Relaxed structures: TaS2

A uniaxial stress strained TaS2 along [1-100]. Positive strain is tensile. The atoms and the rest of the lattice relaxed, so that the only stress is the imposed one.

TaS2 (P63/mmc), -3% uniaxial strain along [1-100], relaxed in r2SCAN+D3(BJ) (VASP):
{"group": "Cmcm", "cell": {"a": 3.374, "b": 5.615, "c": 23.896}, "sites": [["S", "8f", 0, 0.319, 0.185], ["S", "8f", 0, 0.3375, 0.5644], ["Ta", "4a", 0, 0, 0], ["Ta", "4c", 0, 0.0168, 0.75]]}

TaS2 (P63/mmc), -3% uniaxial strain along [1-100], relaxed in rev-vdW-DF2 (Quantum ESPRESSO):
{"group": "Cmcm", "cell": {"a": 3.368, "b": 5.608, "c": 23.758}, "sites": [["S", "8f", 0, 0.3212, 0.1839], ["S", "8f", 0, 0.3375, 0.5657], ["Ta", "4a", 0, 0, 0], ["Ta", "4c", 0, 0.0148, 0.75]]}

TaS2 (P63/mmc), -1.5% uniaxial strain along [1-100], relaxed in r2SCAN+D3(BJ) (VASP):
{"group": "Cmcm", "cell": {"a": 3.356, "b": 5.702, "c": 23.851}, "sites": [["S", "8f", 0, 0.3285, 0.1851], ["S", "8f", 0, 0.3352, 0.5643], ["Ta", "4a", 0, 0, 0], ["Ta", "4c", 0, 0.0059, 0.75]]}

TaS2 (P63/mmc), -1.5% uniaxial strain along [1-100], relaxed in rev-vdW-DF2 (Quantum ESPRESSO):
{"group": "Cmcm", "cell": {"a": 3.351, "b": 5.694, "c": 23.7}, "sites": [["S", "8f", 0, 0.3286, 0.1839], ["S", "8f", 0, 0.3353, 0.5656], ["Ta", "4a", 0, 0, 0], ["Ta", "4c", 0, 0.0059, 0.75]]}

TaS2 (P63/mmc), +1.5% uniaxial strain along [1-100], relaxed in r2SCAN+D3(BJ) (VASP):
{"group": "Cmcm", "cell": {"a": 3.329, "b": 5.875, "c": 23.748}, "sites": [["S", "8f", 0, 0.3315, 0.5639], ["S", "8f", 0, 0.3398, 0.1853], ["Ta", "4a", 0, 0, 0], ["Ta", "4c", 0, 0.0075, 0.25]]}

TaS2 (P63/mmc), +1.5% uniaxial strain along [1-100], relaxed in rev-vdW-DF2 (Quantum ESPRESSO):
{"group": "Cmcm", "cell": {"a": 3.325, "b": 5.868, "c": 23.599}, "sites": [["S", "8f", 0, 0.3316, 0.5652], ["S", "8f", 0, 0.3373, 0.1842], ["Ta", "4a", 0, 0, 0], ["Ta", "4c", 0, 0.005, 0.25]]}

TaS2 (P63/mmc), +3% uniaxial strain along [1-100], relaxed in r2SCAN+D3(BJ) (VASP):
{"group": "Cmcm", "cell": {"a": 3.316, "b": 5.962, "c": 23.692}, "sites": [["S", "8f", 0, 0.3296, 0.5637], ["S", "8f", 0, 0.3437, 0.1854], ["Ta", "4a", 0, 0, 0], ["Ta", "4c", 0, 0.0122, 0.25]]}

TaS2 (P63/mmc), +3% uniaxial strain along [1-100], relaxed in rev-vdW-DF2 (Quantum ESPRESSO):
{"group": "Cmcm", "cell": {"a": 3.312, "b": 5.954, "c": 23.532}, "sites": [["S", "8f", 0, 0.3296, 0.565], ["S", "8f", 0, 0.3445, 0.1842], ["Ta", "4a", 0, 0, 0], ["Ta", "4c", 0, 0.0131, 0.25]]}

TaS2 (P63/mmc), +3% uniaxial strain along [1-100], relaxed in LDA (GPAW):
{"group": "Cmcm", "cell": {"a": 3.26, "b": 5.857, "c": 22.712}, "sites": [["S", "8f", 0, 0.3296, 0.5669], ["S", "8f", 0, 0.3429, 0.1827], ["Ta", "4a", 0, 0, 0], ["Ta", "4c", 0, 0.0117, 0.25]]}

TaS2 (P63/mmc), +3% uniaxial strain along [1-100], other dimensions held, relaxed in r2SCAN+D3(BJ) (VASP):
{"group": "Cmcm", "cell": {"a": 3.342, "b": 5.962, "c": 23.804}, "sites": [["S", "8f", 0, 0.3304, 0.5632], ["S", "8f", 0, 0.3398, 0.1858], ["Ta", "4a", 0, 0, 0], ["Ta", "4c", 0, 0.0078, 0.25]]}

TaS2 (P63/mmc), +3% uniaxial strain along [1-100], other dimensions held, relaxed in rev-vdW-DF2 (Quantum ESPRESSO):
{"group": "Cmcm", "cell": {"a": 3.338, "b": 5.954, "c": 23.648}, "sites": [["S", "8f", 0, 0.3304, 0.5645], ["S", "8f", 0, 0.3406, 0.1847], ["Ta", "4a", 0, 0, 0], ["Ta", "4c", 0, 0.0088, 0.25]]}
